Relaxed surfaces of Li2TePbO6 (Pnn2)

Miller indices refer to the conventional cell with roughly a = 4.7 Å, b = 5.0 Å, c = 9.2 Å. A slab's termination, or an adsorbate's site, needn't be the most stable one. Unless it was free, the lattice is the bulk crystal's, which may come from another functional.

A (001) slab (8 Li, 24 O, 4 Pb and 4 Te atoms), relaxed in r2SCAN+rVV10 with the first 20 atoms held:
40
Lattice="4.7482 0 0 0 5.0064 0 0 0 31.0503" pbc="T T F"
O 3.687 0.738 11.753
Pb 2.374 2.503 11.815
O 1.061 4.268 11.753
Te 0 0 13.165
O 1.15 1.571 13.301
O 3.599 3.435 13.301
O 3.762 0.867 14.591
O 0.986 4.139 14.591
Li 0 2.503 14.693
Li 2.374 2.503 14.754
O 1.313 1.765 16.296
O 3.435 3.241 16.296
Pb 0 0 16.358
Te 2.374 2.503 17.708
O 3.524 0.932 17.844
O 1.225 4.074 17.844
O 1.388 1.636 19.134
O 3.36 3.37 19.134
Li 2.374 0 19.236
Li 0 0 19.297
O 1.411 1.684 7.136
O 3.336 3.321 7.136
Pb 0 5.005 7.303
Te 2.374 2.503 8.611
O 3.558 0.973 8.781
O 1.19 4.032 8.781
O 1.393 1.623 10.043
O 3.355 3.382 10.043
Li 0.001 0.003 10.241
Li 2.375 0 10.164
O 3.717 0.774 20.814
O 1.05 4.248 20.795
Pb 2.364 2.507 20.919
Te 4.742 4.989 22.234
O 1.241 1.486 22.408
O 3.578 3.465 22.352
Li 4.745 2.524 23.55
O 0.993 4.117 23.601
O 3.87 0.874 23.66
Li 2.154 0.495 23.889

A (010) slab (12 Li, 36 O, 6 Pb and 6 Te atoms), relaxed in r2SCAN+rVV10:
60
Lattice="4.7482 0 0 0 9.0859 0 0 0 28.8003" pbc="T T F"
O 0.904 4.812 7.078
O 0.69 1.301 7.155
O 1.049 7.567 7.428
Li 2.098 0.164 7.748
Pb 0.143 2.957 8.066
Te 0.26 6.143 8.244
Li 4.68 0.014 8.493
O 3.849 4.666 8.902
O 3.678 7.397 8.854
O 3.396 1.515 8.988
O 1.396 0.093 9.792
O 1.266 5.899 9.822
O 1.281 3.002 9.951
Te 2.375 1.573 10.602
Li 4.727 4.452 10.644
Pb 2.465 7.477 10.661
Li 2.349 4.498 10.881
O 3.451 2.964 11.4
O 3.415 0.159 11.481
O 3.632 5.937 11.576
O 1.259 1.411 12.215
O 1.003 4.634 12.295
O 1.098 7.487 12.395
Li 2.423 0.075 13.135
Te 0.036 6.079 13.145
Pb 0.025 2.876 13.159
Li 0.057 9.024 13.159
O 3.724 7.495 13.881
O 3.799 4.653 14.027
O 3.566 1.394 14.088
O 1.192 5.937 14.712
O 1.424 0.11 14.773
O 1.35 2.952 14.92
Li 2.431 4.481 15.641
Pb 2.399 7.419 15.642
Te 2.41 1.536 15.655
Li 0.049 4.618 15.665
O 3.473 2.944 16.405
O 3.377 0.091 16.505
O 3.633 5.954 16.585
O 1.258 1.394 17.225
O 1.041 4.702 17.319
O 1.077 7.507 17.4
Li 4.723 9.041 17.919
Pb 0.09 2.934 18.14
Te 0 6.116 18.198
Li 2.353 8.995 18.156
O 3.655 7.545 18.849
O 3.64 1.356 18.979
O 3.77 4.636 19.009
O 1.022 6.058 19.813
O 1.475 0.123 19.898
O 1.304 2.854 19.947
Li 2.306 4.557 20.307
Te 2.634 1.6 20.556
Pb 2.517 7.5 20.735
Li 4.473 4.707 21.053
O 3.423 3.024 21.372
O 3.064 5.844 21.646
O 3.278 0.269 21.723

A (111) slab (16 Li, 48 O, 8 Pb and 8 Te atoms), relaxed in r2SCAN+rVV10 with the first 29 atoms held:
80
Lattice="6.9 0 0 3.2675 9.7171 0 0 0 27.1343" pbc="T T F"
O 7.033 6.687 11.299
O 1.673 1.725 11.571
Li 3.815 1.836 11.74
Li 8.899 6.637 11.719
O 5.957 1.641 11.793
O 3.864 6.396 12.066
Pb 7.265 3.336 12.309
O 1.884 4.813 12.605
O 6.916 9.652 12.656
Te 3.815 4.598 12.787
O 3.981 9.515 13.016
O 5.746 4.637 13.067
Li 2.181 1.168 13.329
Li 7.265 6.084 13.351
O 3.62 2.825 13.482
O 8.531 7.618 13.653
Pb 3.815 7.584 13.92
O 5.999 7.433 14.142
O 7.642 2.509 14.314
Te 7.265 8.846 14.398
O 3.766 5.466 14.52
O 5.305 0.504 14.793
Li 5.631 5.416 14.94
O 2.69 0.42 15.015
Li 0.547 0.615 14.962
O 7.497 5.175 15.287
Pb 3.997 2.114 15.53
O 5.516 3.591 15.826
O 3.649 8.43 15.877
O 4.894 0.583 7.153
O 2.22 0.386 7.508
O 7.358 5.071 7.845
Li 5.497 8.203 7.891
O 3.701 7.566 8.022
Te 3.508 1.522 8.104
O 2.303 2.984 8.307
O 4.846 2.975 8.268
Li 7.277 3.157 8.266
Pb 9.331 9.028 8.327
O 7.251 7.772 8.863
Pb 3.613 4.58 9.117
O 5.203 6.018 9.348
O 6.881 1.036 9.407
Te 7.127 5.79 9.496
O 3.959 0.985 9.848
O 2.17 5.911 9.865
Li 5.577 2.457 10.046
Li 3.962 7.209 10.2
O 6.948 4.012 10.252
O 4.876 8.851 10.454
Pb 6.957 8.734 10.821
O 9.227 8.671 10.762
O 4.004 3.726 11.065
Te 0.354 0.371 11.204
Te 7.46 3.418 16.019
O 7.604 8.235 16.147
O 2.508 3.388 16.356
Li 3.758 4.943 16.367
O 7.268 1.618 16.638
Li 8.866 9.505 16.661
O 5.262 6.327 16.781
O 2.701 6.181 17.291
Pb 7.421 6.441 17.262
O 4.402 1.174 17.443
Te 4.025 7.523 17.648
O 7.411 4.193 17.781
O 5.336 8.96 17.994
O 9.616 8.878 18.28
Li 2.442 4.036 18.526
Pb 0.803 0.857 18.559
Te 4.247 1.735 19.204
O 4.269 3.592 19.171
Li 6.103 4.001 19.166
O 7.384 6.921 19.223
O 2.312 2.099 19.259
O 4.34 6.957 19.38
O 6.175 1.942 19.555
Li 5.941 7.986 19.662
Li 8.477 8.347 19.68
O 4.095 0.185 20.164

A (100) slab (12 Li, 36 O, 6 Pb and 6 Te atoms), relaxed in r2SCAN+rVV10 with the first 26 atoms held:
60
Lattice="5.0064 0 0 0 9.0859 0 0 0 28.5897" pbc="T T F"
O 3.37 8.956 11.72
O 3.241 6.118 11.795
O 0.932 7.666 11.883
O 0.738 1.575 12.047
O 3.435 3.123 11.958
O 0.867 4.413 12.122
Li 0 0.034 13.108
Te 0 2.987 13.108
Li 2.503 4.515 13.108
Pb 0 6.18 13.108
O 4.139 4.413 14.094
O 4.268 1.575 14.169
O 1.571 3.123 14.257
O 4.074 7.666 14.332
O 1.765 6.118 14.421
O 1.636 8.956 14.496
Pb 2.503 1.637 15.482
Li 2.503 4.576 15.482
Te 2.503 7.53 15.482
Li 0 9.058 15.482
O 3.241 6.118 16.543
O 3.37 8.956 16.468
O 0.932 7.666 16.632
O 3.435 3.123 16.706
O 0.738 1.575 16.795
O 0.867 4.413 16.87
Li 2.017 3.376 6.611
O 3.586 2.699 7.041
O 1.072 1.798 7.263
O 0.633 4.54 7.439
Li 2.703 1.119 7.746
Te 4.929 2.801 8.288
Pb 4.911 5.838 8.898
O 4.075 1.388 9.307
O 3.927 4.12 9.415
O 4.008 7.583 9.477
O 1.34 3.069 9.638
O 1.807 6.134 9.689
O 1.699 8.929 9.695
Li 4.936 0.004 10.336
Li 2.386 4.495 10.557
Pb 2.473 1.668 10.754
Te 2.486 7.558 10.781
Te 4.989 3.015 17.809
Pb 4.976 6.211 17.836
Li 4.889 9.038 18.033
Li 2.433 4.547 18.254
O 4.31 1.591 18.901
O 4.202 4.386 18.895
O 3.843 7.612 18.951
O 1.505 3.04 19.112
O 1.424 8.663 19.175
O 1.571 5.931 19.283
Pb 2.408 1.295 19.692
Te 2.425 7.344 20.302
Li 0.199 5.662 20.843
O 3.136 9.083 21.15
O 3.575 6.341 21.326
O 1.083 7.242 21.549
Li 4.52 7.918 21.979

A (111) slab (16 Li, 48 O, 8 Pb and 8 Te atoms), relaxed in r2SCAN+rVV10 with the first 29 atoms held:
80
Lattice="6.9 0 0 3.2675 9.7171 0 0 0 27.0327" pbc="T T F"
Te 3.815 4.598 11.153
O 5.746 4.637 11.432
O 3.981 9.515 11.381
Li 2.181 1.168 11.695
Li 7.265 6.084 11.716
O 3.62 2.825 11.847
O 8.531 7.618 12.018
Pb 3.815 7.584 12.285
O 5.999 7.433 12.508
O 7.642 2.509 12.679
Te 7.265 8.846 12.764
O 3.766 5.466 12.885
O 5.305 0.504 13.158
Li 0.547 0.615 13.327
Li 5.631 5.416 13.305
O 2.69 0.42 13.38
O 7.497 5.175 13.653
Pb 3.997 2.114 13.896
O 5.516 3.591 14.191
O 3.649 8.43 14.242
Te 7.447 3.376 14.374
O 7.614 8.294 14.602
O 2.478 3.416 14.653
Li 3.997 4.863 14.938
Li 9.081 9.664 14.916
O 7.253 1.603 15.068
O 5.263 6.397 15.239
Pb 7.447 6.362 15.506
O 2.732 6.211 15.729
O 6.933 7.609 7.26
Pb 3.302 4.207 7.427
O 5.065 5.759 7.585
O 6.206 0.88 7.794
O 8.778 5.822 7.854
O 4.781 1.017 7.992
Te 6.88 5.899 8.119
Li 3.991 7.243 8.533
Li 5.566 2.686 8.563
O 6.91 4.057 8.602
O 4.841 9.007 8.677
Pb 7.067 8.928 8.959
O 9.245 8.539 9.395
O 3.997 3.688 9.463
Te 0.253 0.322 9.598
O 1.591 1.74 9.781
O 6.945 6.754 9.774
Li 8.883 6.783 10.145
O 5.952 1.7 10.26
Li 4.103 1.795 10.372
O 3.868 6.39 10.386
Pb 7.307 3.341 10.747
O 1.891 4.85 10.885
O 6.906 9.681 10.969
O 4.409 1.332 15.878
Te 4.018 7.642 16.02
O 7.355 4.274 16.054
O 5.312 8.983 16.337
Li 2.282 4.065 16.57
O 9.585 8.893 16.631
Li 7.248 9.121 16.787
O 4.216 3.999 16.908
Pb 0.784 0.853 17.321
O 2.269 2.366 17.356
O 7.344 7.192 17.481
Te 4.166 2.169 17.625
Li 6.845 3.943 17.75
O 4.29 7.027 17.848
O 6.094 2.276 17.97
O 4.045 0.501 18.39
O 8.505 4.832 18.35
Pb 3.803 5.186 18.744
Te 7.578 6.328 19.145
O 0.998 0.087 19.19
Li 3.303 8.255 19.152
O 6.136 5.033 19.272
O 4.048 3.169 19.398
Li 6.073 9.297 19.474
Li 5.909 3.048 19.789
O 2.446 6.643 19.888
O 6.786 7.609 20.149

A (010) slab (16 Li, 48 O, 8 Pb and 8 Te atoms), relaxed in r2SCAN+rVV10 with the first 26 atoms held:
80
Lattice="4.7482 0 0 0 9.0859 0 0 0 33.8067" pbc="T T F"
O 3.687 7.511 13.887
O 3.762 4.673 14.016
O 3.524 1.42 14.081
O 1.15 5.963 14.72
O 1.388 0.13 14.785
O 1.313 2.968 14.914
Te 2.374 1.556 15.652
Li 2.374 4.509 15.652
Li 0 4.571 15.652
Pb 2.374 7.449 15.652
O 3.435 2.968 16.39
O 3.36 0.13 16.519
O 3.599 5.963 16.584
O 1.225 1.42 17.223
O 0.986 4.673 17.288
O 1.061 7.511 17.417
Li 2.374 0.028 18.155
Pb 0 2.906 18.155
Te 0 6.099 18.155
Li 0 9.052 18.155
O 3.687 7.511 18.893
O 3.762 4.673 19.022
O 3.524 1.42 19.087
O 1.15 5.963 19.726
O 1.388 0.13 19.791
O 1.313 2.968 19.92
O 0.869 4.833 7.077
O 0.653 1.323 7.154
O 1.014 7.588 7.425
Li 2.065 0.188 7.741
Pb 0.106 2.979 8.066
Te 0.226 6.165 8.243
Li 4.646 0.034 8.492
O 3.815 4.688 8.902
O 3.644 7.418 8.853
O 3.36 1.533 8.985
O 1.36 0.112 9.79
O 1.232 5.919 9.82
O 1.246 3.022 9.951
Te 2.339 1.592 10.6
Li 4.695 4.477 10.643
Pb 2.43 7.497 10.661
Li 2.317 4.519 10.881
O 3.417 2.984 11.395
O 3.378 0.179 11.482
O 3.601 5.962 11.576
O 1.222 1.428 12.213
O 0.973 4.657 12.294
O 1.064 7.511 12.398
Li 2.381 0.091 13.135
Pb 4.739 2.897 13.15
Te 0.005 6.1 13.148
Li 0.015 9.045 13.161
Li 2.389 4.502 20.646
Te 2.379 1.557 20.658
Li 0.007 4.634 20.672
Pb 2.365 7.44 20.657
O 3.438 2.968 21.409
O 3.347 0.114 21.513
O 3.597 5.971 21.594
O 1.227 1.419 22.231
O 1.004 4.722 22.325
O 1.043 7.526 22.412
Li 4.691 9.062 22.926
Pb 0.056 2.954 23.146
Te 4.713 6.135 23.207
Li 2.321 9.02 23.164
O 3.62 7.565 23.856
O 3.607 1.376 23.987
O 3.734 4.655 24.016
O 0.986 6.076 24.821
O 1.441 0.145 24.905
O 1.27 2.875 24.954
Li 2.272 4.577 25.315
Te 2.6 1.622 25.564
Pb 2.48 7.522 25.741
Li 4.439 4.731 26.065
O 3.388 3.045 26.381
O 3.243 0.29 26.73
O 3.027 5.866 26.653

A (100) slab (20 Li, 60 O, 10 Pb and 10 Te atoms), relaxed in r2SCAN+rVV10 with the first 40 atoms held:
100
Lattice="5.0064 0 0 0 9.0859 0 0 0 38.0861" pbc="T T F"
O 4.074 7.666 14.332
O 1.765 6.118 14.421
O 1.636 8.956 14.496
Pb 2.503 1.637 15.482
Li 2.503 4.576 15.482
Te 2.503 7.53 15.482
Li 0 9.058 15.482
O 3.241 6.118 16.543
O 3.37 8.956 16.468
O 0.932 7.666 16.632
O 3.435 3.123 16.706
O 0.738 1.575 16.795
O 0.867 4.413 16.87
Li 0 0.034 17.856
Te 0 2.987 17.856
Li 2.503 4.515 17.856
Pb 0 6.18 17.856
O 4.139 4.413 18.842
O 4.268 1.575 18.917
O 1.571 3.123 19.006
O 4.074 7.666 19.081
O 1.765 6.118 19.169
O 1.636 8.956 19.244
Pb 2.503 1.637 20.23
Li 2.503 4.576 20.23
Te 2.503 7.53 20.23
Li 0 9.058 20.23
O 3.37 8.956 21.216
O 3.241 6.118 21.291
O 0.932 7.666 21.38
O 0.738 1.575 21.543
O 3.435 3.123 21.455
O 0.867 4.413 21.618
Li 0 0.034 22.604
Te 0 2.987 22.604
Li 2.503 4.515 22.604
Pb 0 6.18 22.604
O 4.139 4.413 23.59
O 4.268 1.575 23.665
O 1.571 3.123 23.754
Li 2.021 3.362 6.639
O 3.604 2.659 6.992
O 1.09 1.77 7.293
O 0.622 4.509 7.482
Li 2.722 1.072 7.704
Te 4.913 2.772 8.275
Pb 4.866 5.784 8.96
O 4.034 1.358 9.274
O 3.858 4.059 9.393
O 3.945 7.553 9.403
O 1.275 3.038 9.685
O 1.775 6.104 9.699
O 1.675 8.901 9.715
Li 4.894 9.032 10.215
Li 2.338 4.465 10.542
Pb 2.457 1.639 10.748
Te 2.473 7.525 10.784
O 3.323 6.083 11.718
O 3.436 8.927 11.654
O 0.91 7.61 11.886
O 3.426 3.069 11.994
O 0.756 1.549 12.099
O 0.841 4.422 12.132
Li 4.962 0.015 12.985
Li 2.51 4.455 13.048
Te 5.001 2.962 13.124
Pb 4.993 6.152 13.174
O 4.112 4.393 14.107
O 4.261 1.55 14.188
O 1.559 3.133 14.277
O 4.062 7.676 23.809
O 1.758 6.093 23.898
O 1.609 8.936 23.979
Pb 2.489 1.609 24.913
Te 2.497 7.505 24.962
Li 0.007 8.997 25.038
Li 2.459 4.558 25.101
O 3.259 6.092 25.987
O 3.344 8.965 25.954
O 0.923 7.611 26.092
O 3.413 3.067 26.2
O 0.82 1.54 26.368
O 0.933 4.384 26.432
Te 4.976 2.982 27.302
Pb 4.96 6.182 27.338
Li 4.841 9.008 27.544
Li 2.391 4.489 27.871
O 4.278 1.561 28.387
O 4.178 4.358 28.372
O 3.778 7.581 28.401
O 1.442 3.01 28.683
O 1.355 8.602 28.693
O 1.531 5.901 28.812
Pb 2.363 1.241 29.126
Te 2.409 7.315 29.811
Li 0.219 5.615 30.382
O 3.125 9.052 30.604
O 3.593 6.313 30.793
O 1.1 7.202 31.094
Li 4.525 7.905 31.447
